Relaxed structures: In0.1875Al0.8125As/Al0.0625Ga0.9375Sb on In0.625Al0.375As(001)

Each layer is strained to the substrate's lattice, and an alloy is one quasirandom cell.

Bulk Al0.0625Ga0.9375Sb, strained in its (001) plane (Al0.0625Ga0.9375Sb), relaxed in r2SCAN+rVV10:
{"group": "P-4m2", "cell": {"a": 8.383, "c": 12.56}, "sites": [["Al", "1b", 0.5, 0.5, 0], ["Ga", "1a", 0, 0, 0], ["Ga", "1c", 0.5, 0.5, 0.5], ["Ga", "1d", 0, 0, 0.5], ["Ga", "2g", 0, 0.5, 0.0002], ["Ga", "2g", 0, 0.5, 0.5001], ["Ga", "8l", 0.2496, 0.2496, 0.2504], ["Sb", "4j", 0, 0.2498, 0.3754], ["Sb", "4j", 0, 0.25, 0.875], ["Sb", "4k", 0.249, 0.5, 0.1259], ["Sb", "4k", 0.25, 0.5, 0.625]]}

A superlattice of the two layers (22 Al, 24 As, 22 Ga, 4 In and 24 Sb atoms), relaxed in r2SCAN:
96
Lattice="8.3835 0 0 0 8.3835 0 0 0 35.4998" pbc="T T T"
In 0 0 0.695
Al 4.192 0 0.681
Al 0 4.192 0.72
Al 4.192 4.192 0.677
As 2.21 0 2.143
As 6.174 0 2.143
As 2.121 4.192 2.068
As 6.263 4.192 2.068
Al 2.148 2.107 3.452
Al 6.236 2.107 3.452
Al 2.148 6.276 3.452
Al 6.236 6.276 3.452
As 0 2.095 4.682
As 0 6.289 4.682
As 4.192 2.106 4.889
As 4.192 6.277 4.889
In 0 0 6.253
Al 4.192 0 6.263
In 0 4.192 6.251
Al 4.192 4.192 6.255
As 2.194 0 7.728
As 6.189 0 7.728
As 2.207 4.192 7.706
As 6.177 4.192 7.705
Al 2.146 2.109 9.055
Al 6.238 2.109 9.055
Al 2.146 6.274 9.055
Al 6.238 6.274 9.055
As 0 2.191 10.315
As 0 6.192 10.315
As 4.192 2.094 10.477
As 4.192 6.289 10.477
In 0 0 11.785
Al 4.192 0 11.836
Al 0 4.192 11.771
Al 4.192 4.192 11.824
As 2.086 4.192 13.162
As 6.298 4.192 13.162
As 2.183 0 13.263
As 6.201 0 13.263
Al 2.107 2.119 14.553
Al 6.277 2.119 14.553
Al 2.107 6.264 14.553
Al 6.277 6.264 14.553
As 0 2.104 15.884
As 4.192 2.116 15.911
As 0 6.279 15.884
As 4.192 6.267 15.911
Al 0 0 17.23
Ga 4.192 0 17.269
Ga 0 4.192 17.271
Ga 4.192 4.192 17.294
Sb 2.091 0 18.835
Sb 6.293 0 18.835
Sb 2.091 4.192 18.85
Sb 6.292 4.192 18.85
Ga 2.095 2.091 20.409
Ga 6.288 2.091 20.409
Ga 2.095 6.292 20.409
Ga 6.288 6.292 20.409
Sb 0 2.093 21.98
Sb 4.192 2.095 21.977
Sb 0 6.29 21.98
Sb 4.192 6.288 21.977
Ga 4.192 0 23.548
Ga 0 4.192 23.548
Ga 4.192 4.192 23.543
Ga 0 0 23.55
Sb 2.095 0 25.118
Sb 6.288 0 25.118
Sb 2.099 4.192 25.116
Sb 6.284 4.192 25.116
Ga 2.097 2.096 26.688
Ga 6.286 2.096 26.687
Ga 2.097 6.287 26.687
Ga 6.286 6.287 26.687
Sb 0 2.101 28.258
Sb 4.192 2.086 28.26
Sb 0 6.283 28.258
Sb 4.192 6.298 28.26
Al 0 0 29.847
Ga 0 4.192 29.838
Ga 4.192 4.192 29.81
Ga 4.192 0 29.854
Sb 2.1 0 31.435
Sb 6.284 0 31.436
Sb 2.113 4.192 31.391
Sb 6.271 4.192 31.391
Ga 2.115 2.113 32.985
Ga 6.269 2.113 32.985
Ga 2.115 6.27 32.985
Ga 6.269 6.27 32.985
Sb 0 2.188 34.518
Sb 0 6.196 34.518
Sb 4.192 2.097 34.58
Sb 4.192 6.286 34.58
